Relaxed crystal structures

CaMg2Cu9 (P63/mmc), relaxed in r2SCAN:
{"group": "P6_3/mmc", "cell": {"a": 4.989, "c": 15.966}, "sites": [["Ca", "2c", "1/3", "2/3", 0.25], ["Mg", "4f", "1/3", "2/3", 0.0325], ["Cu", "2a", 0, 0, 0], ["Cu", "2b", 0, 0, 0.25], ["Cu", "2d", "1/3", "2/3", 0.75], ["Cu", "12k", 0.1681, 0.3362, 0.623]]}

SrCu9Zn2 (I41/amd), relaxed in PBEsol:
{"group": "I4_1/amd", "origin": 2, "cell": {"a": 10.052, "c": 6.552}, "sites": [["Sr", "4a", 0, 0.75, 0.125], ["Cu", "4b", 0, 0.25, 0.375], ["Cu", "32i", 0.1241, 0.0416, 0.1847], ["Zn", "8d", 0, 0, 0.5]]}

CaCu9Cd2 (P4/mbm), relaxed in r2SCAN:
{"group": "P4/mbm", "cell": {"a": 8.316, "c": 5.009}, "sites": [["Ca", "2a", 0, 0, 0], ["Cu", "2c", 0, 0.5, 0.5], ["Cu", "8j", 0.0643, 0.2067, 0.5], ["Cu", "8k", 0.1778, 0.6778, 0.2476], ["Cd", "4g", 0.378, 0.878, 0]]}

Cu6Au5Si (Immm), relaxed in r2SCAN:
{"group": "Immm", "cell": {"a": 4.305, "b": 6.145, "c": 12.867}, "sites": [["Cu", "4g", 0, 0.2921, 0], ["Cu", "8l", 0, 0.2239, 0.3471], ["Au", "2b", 0, 0.5, 0.5], ["Au", "4i", 0, 0, 0.1589], ["Au", "4j", 0.5, 0, 0.3106], ["Si", "2c", 0.5, 0.5, 0]]}

Cu7In (Fm-3m), relaxed in r2SCAN:
{"group": "Fm-3m", "cell": {"a": 7.404}, "sites": [["Cu", "4a", 0, 0, 0], ["Cu", "24d", 0, 0.25, 0.25], ["In", "4b", 0.5, 0.5, 0.5]]}

Cu4Au3Al (Immm), relaxed in r2SCAN:
{"group": "Immm", "cell": {"a": 3.633, "b": 3.97, "c": 15.635}, "sites": [["Cu", "4i", 0, 0, 0.246], ["Cu", "4j", 0.5, 0, 0.1331], ["Au", "2a", 0, 0, 0], ["Au", "4j", 0.5, 0, 0.3684], ["Al", "2c", 0.5, 0.5, 0]]}
